Relaxed structures from a DFT study of the etch step (*O)2Si(CH3)2 + HF(g) + HF(g) → (*O)2SiF(CH3) + CH4(g) + HF(g) (HF replacing CH3, with a second HF as the proton's relay) on amorphous SiO2 with 4.1 Si-CH3 per nm²

They can include metastable forms, forms that only their symmetry keeps from distorting, and reference structures, such as a clean host or a free molecule. Many lattices were held, and may come from another functional. Learned potentials proposed many of the starting structures, and made any amorphous part.

A slab (5 C, 1 F, 21 H, 54 O and 29 Si atoms), relaxed in r2SCAN+rVV10 with the first 34 atoms held:
110
Lattice="12.0481 0 0 -0.1842 12.0409 0 0 0 27.5" pbc="T T F"
H 6.495 8.504 6
H 1.397 2.37 6.221
H 5.891 4.253 6.189
H 11.44 11.547 6.235
O 0.269 11.591 6.618
O 0.771 2.226 6.933
O 8.161 3.645 7.092
H 10.633 4.226 7.212
Si 6.606 3.958 7.436
Si 6.571 8.685 7.449
Si 0.771 0.764 7.654
O 7.192 10.182 7.743
H 2.94 4.14 7.884
Si 9.444 3.98 8.027
O 5.941 2.668 8.148
O 7.549 7.546 8.092
O 5.076 8.57 8.086
O 2.237 0.405 8.21
O 6.488 5.182 8.481
O 9.145 0.083 8.704
O 11.695 0.874 8.784
O 9.067 5.368 8.81
O 3.884 10.753 8.875
O 9.703 2.679 8.951
Si 7.654 6.183 8.968
Si 7.948 10.878 9
Si 3.326 0.06 9.347
Si 10.2 1.178 9.301
Si 4.285 9.267 9.312
O 8.806 9.659 9.647
O 2.968 8.441 9.835
O 6.863 11.426 10.101
O 5.329 9.28 10.562
O 2.308 11.819 10.685
Si 3.014 4.295 9.328
O 3.015 5.892 9.461
O 4.472 1.163 9.66
Si 5.366 2.515 9.672
O 4.381 3.746 9.99
O 1.799 3.597 10.147
O 7.296 6.465 10.513
Si 2.853 7.021 10.572
O 6.521 2.623 10.821
O 10.329 1.094 10.905
Si 9.194 9.481 11.214
O 1.406 6.795 11.274
O 11.718 3.276 11.536
O 10.677 10.018 11.473
O 4.133 7.03 11.583
Si 1.286 3.315 11.661
O 9.01 7.967 11.729
Si 7.092 11.478 11.715
O 9.025 3.169 11.794
Si 10.443 2.361 11.921
Si 7.668 7.085 11.947
Si 4.966 8.4 11.918
Si 7.589 2.431 12.034
Si 1.996 0.294 12.128
O 7.925 0.855 12.081
O 8.169 10.353 12.098
O 1.954 1.929 12.216
O 0.309 11.827 12.331
O 6.403 7.952 12.525
O 1.683 4.576 12.639
Si 1.153 6.122 12.732
O 5.853 11.268 12.735
Si 11.42 10.606 12.779
O 3.974 9.245 12.872
O 7.997 5.934 13.016
O 11.683 6.139 13.314
O 0.253 9.352 13.297
O 2.723 11.616 13.263
O 10.743 1.84 13.411
O 7.099 2.785 13.544
O 1.92 7.166 13.733
O 10.385 11.243 13.868
Si 3.345 10.28 13.956
Si 1.123 8.471 14.343
Si 5.952 11.258 14.4
Si 10.34 0.712 14.505
Si 8.446 5.794 14.563
F 9.055 4.323 14.709
H 7.05 9.125 14.684
H 8.264 10.399 14.728
O 6.226 0.741 14.915
O 8.788 1.017 14.868
Si 7.389 1.87 14.897
Si 11.29 6.466 14.894
O 9.693 6.774 14.923
O 2.254 9.492 14.879
O 4.518 10.728 14.947
C 7.256 10.136 15.043
H 6.175 5.469 15.386
O 0.049 7.823 15.376
H 11.39 4.115 15.554
H 6.721 7.132 15.612
H 0.417 0.765 15.719
C 7.027 6.084 15.682
C 11.409 0.86 15.993
H 0.817 4.979 16.02
C 11.775 5.051 15.964
H 7.212 10.13 16.136
H 11.274 1.822 16.493
C 7.239 2.782 16.485
H 6.316 3.363 16.53
H 11.182 0.067 16.712
H 8.082 3.436 16.698
H 7.269 5.874 16.726
H 11.396 5.169 16.983
H 7.184 2.025 17.273

A slab (5 C, 1 F, 21 H, 54 O and 29 Si atoms), relaxed in r2SCAN+rVV10 with the first 34 atoms held:
110
Lattice="12.0481 0 0 -0.1842 12.0409 0 0 0 27.5" pbc="T T F"
H 6.495 8.504 6
H 1.397 2.37 6.221
H 5.891 4.253 6.189
H 11.44 11.547 6.235
O 0.269 11.591 6.618
O 0.771 2.226 6.933
O 8.161 3.645 7.092
H 10.633 4.226 7.212
Si 6.606 3.958 7.436
Si 6.571 8.685 7.449
Si 0.771 0.764 7.654
O 7.192 10.182 7.743
H 2.94 4.14 7.884
Si 9.444 3.98 8.027
O 5.941 2.668 8.148
O 7.549 7.546 8.092
O 5.076 8.57 8.086
O 2.237 0.405 8.21
O 6.488 5.182 8.481
O 9.145 0.083 8.704
O 11.695 0.874 8.784
O 9.067 5.368 8.81
O 3.884 10.753 8.875
O 9.703 2.679 8.951
Si 7.654 6.183 8.968
Si 7.948 10.878 9
Si 3.326 0.06 9.347
Si 10.2 1.178 9.301
Si 4.285 9.267 9.312
O 8.806 9.659 9.647
O 2.968 8.441 9.835
O 6.863 11.426 10.101
O 5.329 9.28 10.562
O 2.308 11.819 10.685
Si 3.012 4.295 9.329
O 3.009 5.891 9.462
O 4.472 1.164 9.66
Si 5.365 2.516 9.671
O 4.38 3.747 9.99
O 1.798 3.594 10.147
O 7.299 6.466 10.514
Si 2.852 7.021 10.574
O 6.522 2.627 10.818
O 10.33 1.095 10.905
Si 9.195 9.482 11.214
O 1.407 6.797 11.281
O 11.72 3.275 11.544
O 10.678 10.019 11.475
O 4.135 7.028 11.581
Si 1.289 3.314 11.663
O 9.01 7.968 11.731
Si 7.091 11.479 11.714
O 9.027 3.169 11.796
Si 10.444 2.359 11.924
Si 7.668 7.086 11.948
Si 4.966 8.4 11.917
Si 7.588 2.434 12.032
Si 1.999 0.293 12.13
O 7.922 0.858 12.078
O 8.171 10.356 12.097
O 1.958 1.927 12.217
O 0.311 11.827 12.334
O 6.403 7.953 12.525
O 1.692 4.574 12.638
Si 1.16 6.119 12.738
O 5.852 11.266 12.733
Si 11.423 10.605 12.781
O 3.97 9.243 12.869
O 7.995 5.935 13.019
O 11.692 6.126 13.328
O 0.257 9.349 13.294
O 2.728 11.615 13.263
O 10.742 1.834 13.413
O 7.091 2.788 13.54
O 1.924 7.165 13.739
O 10.39 11.24 13.873
Si 3.347 10.277 13.956
Si 1.126 8.472 14.344
Si 5.953 11.257 14.397
Si 10.328 0.708 14.506
Si 8.453 5.787 14.561
F 9.067 4.317 14.697
H 7.053 9.128 14.689
H 8.269 10.4 14.7
O 8.77 1.01 14.849
O 6.211 0.743 14.909
Si 7.377 1.868 14.889
Si 11.296 6.465 14.904
O 9.698 6.77 14.924
O 2.255 9.493 14.881
O 4.525 10.716 14.947
C 7.266 10.143 15.034
H 6.181 5.47 15.389
O 0.05 7.828 15.377
H 11.383 4.124 15.614
C 7.043 6.066 15.695
H 6.751 7.119 15.657
H 0.373 0.786 15.775
C 11.358 0.868 16.018
C 11.775 5.067 16.001
H 0.817 4.99 16.061
H 7.241 10.148 16.128
H 11.195 1.83 16.511
C 7.24 2.773 16.482
H 6.313 3.346 16.542
H 11.118 0.076 16.733
H 8.08 3.434 16.687
H 7.289 5.825 16.731
H 11.394 5.212 17.017
H 7.203 2.012 17.267

A slab (5 C, 1 F, 21 H, 54 O and 29 Si atoms), relaxed in r2SCAN+rVV10 with the first 34 atoms held:
110
Lattice="12.0481 0 0 -0.1842 12.0409 0 0 0 27.5" pbc="T T F"
H 6.495 8.504 6
H 1.397 2.37 6.221
H 5.891 4.253 6.189
H 11.44 11.547 6.235
O 0.269 11.591 6.618
O 0.771 2.226 6.933
O 8.161 3.645 7.092
H 10.633 4.226 7.212
Si 6.606 3.958 7.436
Si 6.571 8.685 7.449
Si 0.771 0.764 7.654
O 7.192 10.182 7.743
H 2.94 4.14 7.884
Si 9.444 3.98 8.027
O 5.941 2.668 8.148
O 7.549 7.546 8.092
O 5.076 8.57 8.086
O 2.237 0.405 8.21
O 6.488 5.182 8.481
O 9.145 0.083 8.704
O 11.695 0.874 8.784
O 9.067 5.368 8.81
O 3.884 10.753 8.875
O 9.703 2.679 8.951
Si 7.654 6.183 8.968
Si 7.948 10.878 9
Si 3.326 0.06 9.347
Si 10.2 1.178 9.301
Si 4.285 9.267 9.312
O 8.806 9.659 9.647
O 2.968 8.441 9.835
O 6.863 11.426 10.101
O 5.329 9.28 10.562
O 2.308 11.819 10.685
Si 3.013 4.295 9.328
O 3.013 5.892 9.459
O 4.472 1.163 9.66
Si 5.365 2.516 9.671
O 4.38 3.746 9.99
O 1.798 3.596 10.148
O 7.3 6.465 10.514
Si 2.854 7.02 10.571
O 6.522 2.627 10.818
O 10.33 1.095 10.905
Si 9.196 9.483 11.214
O 1.409 6.794 11.276
O 11.72 3.274 11.543
O 10.678 10.022 11.474
O 4.137 7.027 11.579
Si 1.289 3.314 11.663
O 9.013 7.969 11.73
Si 7.091 11.478 11.714
O 9.026 3.168 11.796
Si 10.443 2.359 11.924
Si 7.672 7.085 11.948
Si 4.968 8.398 11.916
Si 7.588 2.433 12.032
Si 2.001 0.293 12.131
O 7.923 0.857 12.078
O 8.171 10.356 12.097
O 1.958 1.928 12.218
O 0.313 11.827 12.337
O 6.405 7.95 12.524
O 1.689 4.575 12.64
Si 1.158 6.12 12.734
O 5.852 11.265 12.733
Si 11.423 10.605 12.782
O 3.973 9.24 12.869
O 8.007 5.935 13.017
O 11.688 6.135 13.318
O 0.255 9.349 13.296
O 2.731 11.614 13.262
O 10.742 1.835 13.413
O 7.091 2.787 13.54
O 1.924 7.165 13.735
O 10.388 11.241 13.872
Si 3.349 10.276 13.955
Si 1.126 8.471 14.343
Si 5.955 11.256 14.397
Si 10.328 0.709 14.506
Si 8.458 5.779 14.562
F 9.069 4.307 14.697
H 7.052 9.126 14.694
H 8.271 10.396 14.692
O 6.212 0.741 14.91
O 8.772 1.011 14.852
Si 7.377 1.868 14.891
Si 11.305 6.459 14.9
O 9.705 6.754 14.937
O 2.256 9.492 14.878
O 4.526 10.714 14.946
C 7.269 10.142 15.032
H 6.181 5.454 15.369
O 0.053 7.825 15.377
H 11.43 4.112 15.579
H 6.737 7.109 15.632
C 7.036 6.058 15.681
H 0.379 0.791 15.764
C 11.364 0.866 16.014
H 0.866 4.987 15.995
C 11.822 5.054 15.969
H 7.249 10.152 16.127
H 11.199 1.823 16.515
C 7.234 2.774 16.483
H 6.305 3.345 16.538
H 11.134 0.067 16.725
H 8.072 3.436 16.692
H 7.271 5.825 16.721
H 11.472 5.18 16.997
H 7.193 2.012 17.268

A slab (5 C, 1 F, 21 H, 54 O and 29 Si atoms), relaxed in r2SCAN+rVV10 with the first 34 atoms held:
110
Lattice="12.0481 0 0 -0.1842 12.0409 0 0 0 27.5" pbc="T T F"
H 6.495 8.504 6
H 1.397 2.37 6.221
H 5.891 4.253 6.189
H 11.44 11.547 6.236
O 0.269 11.59 6.618
O 0.771 2.226 6.933
O 8.161 3.645 7.092
H 10.634 4.226 7.212
Si 6.606 3.958 7.436
Si 6.571 8.685 7.449
Si 0.771 0.764 7.654
O 7.192 10.182 7.744
H 2.94 4.14 7.884
Si 9.444 3.98 8.027
O 5.941 2.668 8.148
O 7.549 7.546 8.092
O 5.076 8.57 8.086
O 2.237 0.405 8.21
O 6.488 5.182 8.481
O 9.145 0.083 8.704
O 11.695 0.874 8.784
O 9.067 5.368 8.81
O 3.884 10.753 8.875
O 9.703 2.679 8.951
Si 7.654 6.183 8.968
Si 7.948 10.878 9
Si 3.326 0.06 9.346
Si 10.2 1.178 9.301
Si 4.285 9.267 9.312
O 8.806 9.659 9.647
O 2.968 8.441 9.835
O 6.863 11.426 10.101
O 5.329 9.28 10.562
O 2.308 11.819 10.685
Si 3.012 4.295 9.329
O 3.012 5.891 9.461
O 4.472 1.163 9.66
Si 5.365 2.516 9.671
O 4.379 3.746 9.991
O 1.798 3.597 10.149
O 7.299 6.467 10.513
Si 2.853 7.02 10.572
O 6.522 2.627 10.818
O 10.33 1.095 10.905
Si 9.195 9.484 11.214
O 1.407 6.795 11.276
O 11.719 3.273 11.544
O 10.678 10.022 11.473
O 4.135 7.028 11.582
Si 1.288 3.314 11.663
O 9.011 7.97 11.73
Si 7.091 11.479 11.714
O 9.026 3.168 11.797
Si 10.442 2.358 11.926
Si 7.67 7.086 11.947
Si 4.967 8.399 11.917
Si 7.587 2.434 12.033
Si 1.999 0.293 12.13
O 7.922 0.857 12.079
O 8.17 10.357 12.097
O 1.958 1.928 12.217
O 0.311 11.828 12.336
O 6.404 7.953 12.525
O 1.685 4.575 12.64
Si 1.154 6.121 12.733
O 5.85 11.268 12.731
Si 11.42 10.607 12.782
O 3.971 9.241 12.87
O 8 5.934 13.015
O 11.684 6.136 13.317
O 0.252 9.351 13.298
O 2.727 11.613 13.263
O 10.739 1.835 13.416
O 7.089 2.787 13.54
O 1.92 7.166 13.734
O 10.385 11.242 13.871
Si 3.346 10.276 13.956
Si 1.122 8.471 14.344
Si 5.951 11.258 14.396
Si 10.323 0.708 14.507
Si 8.446 5.792 14.562
F 9.053 4.32 14.707
H 7.051 9.13 14.685
H 8.267 10.401 14.704
O 6.208 0.743 14.909
O 8.767 1.011 14.853
Si 7.374 1.87 14.891
Si 11.291 6.464 14.896
O 9.693 6.772 14.924
O 2.253 9.491 14.88
O 4.523 10.717 14.946
C 7.263 10.143 15.033
H 6.172 5.472 15.38
O 0.048 7.822 15.377
H 11.376 4.116 15.571
H 6.728 7.13 15.62
C 7.028 6.08 15.682
H 0.368 0.758 15.775
C 11.354 0.86 16.019
H 0.816 4.97 16.013
C 11.774 5.051 15.969
H 7.233 10.146 16.127
H 11.21 1.826 16.508
C 7.232 2.779 16.482
H 6.314 3.367 16.528
H 11.103 0.075 16.738
H 8.08 3.428 16.695
H 7.267 5.861 16.724
H 11.408 5.181 16.992
H 7.173 2.021 17.268

A slab (5 C, 1 F, 21 H, 54 O and 29 Si atoms), relaxed in r2SCAN+rVV10 with the first 34 atoms held:
110
Lattice="12.0481 0 0 -0.1842 12.0409 0 0 0 27.5" pbc="T T F"
H 6.495 8.504 6
H 1.397 2.37 6.221
H 5.891 4.253 6.189
H 11.44 11.547 6.235
O 0.269 11.591 6.618
O 0.771 2.226 6.933
O 8.161 3.645 7.092
H 10.633 4.226 7.212
Si 6.606 3.958 7.436
Si 6.571 8.685 7.449
Si 0.771 0.764 7.654
O 7.192 10.182 7.743
H 2.94 4.14 7.884
Si 9.444 3.98 8.027
O 5.941 2.668 8.148
O 7.549 7.546 8.092
O 5.076 8.57 8.086
O 2.237 0.405 8.21
O 6.488 5.182 8.481
O 9.145 0.083 8.704
O 11.695 0.874 8.784
O 9.067 5.368 8.81
O 3.884 10.753 8.875
O 9.703 2.679 8.951
Si 7.654 6.183 8.968
Si 7.948 10.878 9
Si 3.326 0.06 9.347
Si 10.2 1.178 9.301
Si 4.285 9.267 9.312
O 8.806 9.659 9.647
O 2.968 8.441 9.835
O 6.863 11.426 10.101
O 5.329 9.28 10.562
O 2.308 11.819 10.685
Si 2.998 4.304 9.335
O 2.989 5.899 9.478
O 4.469 1.164 9.659
Si 5.357 2.518 9.666
O 4.367 3.745 9.988
O 1.778 3.626 10.168
O 7.333 6.455 10.53
Si 2.853 7.03 10.594
O 6.519 2.621 10.808
O 10.342 1.09 10.902
Si 9.233 9.488 11.201
O 1.425 6.814 11.34
O 10.713 10.049 11.435
O 11.713 3.28 11.594
O 4.151 7.03 11.583
Si 1.287 3.34 11.689
O 9.052 7.975 11.713
Si 7.11 11.451 11.712
O 9.02 3.144 11.825
Si 10.445 2.335 11.936
Si 4.979 8.403 11.917
Si 7.575 2.399 12.02
Si 7.701 7.108 11.958
Si 2.035 0.32 12.135
O 7.937 0.835 12.052
O 8.212 10.353 12.092
O 1.977 1.954 12.216
O 0.351 11.851 12.372
O 6.427 7.976 12.511
O 1.681 4.593 12.681
Si 1.194 6.153 12.811
O 3.965 9.255 12.844
Si 11.461 10.607 12.754
O 5.899 11.214 12.755
O 8.052 6.015 13.083
O 0.324 9.347 13.203
O 2.815 11.677 13.247
O 10.738 1.774 13.411
O 7.045 2.708 13.525
O 11.748 6.183 13.462
O 1.973 7.209 13.795
Si 3.395 10.316 13.933
O 10.411 11.193 13.861
H 8.868 3.48 14.27
H 10.41 4.249 14.274
Si 1.18 8.554 14.327
Si 6.013 11.178 14.42
Si 10.317 0.65 14.505
Si 8.641 5.862 14.582
H 8.304 10.232 14.618
O 8.755 0.965 14.842
C 9.443 4.234 14.779
O 6.217 0.662 14.941
Si 7.345 1.81 14.896
H 7.034 9.041 14.926
O 2.27 9.6 14.861
Si 11.36 6.645 15.016
O 9.766 6.974 14.974
O 4.577 10.651 14.95
C 7.329 10.083 15.078
O 0.097 8.032 15.405
F 7.425 6.094 15.578
H 0.353 0.686 15.789
H 9.597 3.955 15.821
H 11.957 4.377 15.884
C 11.34 0.818 16.022
H 6.999 3.883 16.226
H 7.418 10.249 16.156
C 11.937 5.4 16.258
C 7.156 2.823 16.422
H 11.212 1.799 16.486
H 0.905 5.673 16.556
H 11.066 0.057 16.757
H 6.282 2.449 16.96
H 8.019 2.721 17.084
H 11.318 5.425 17.159
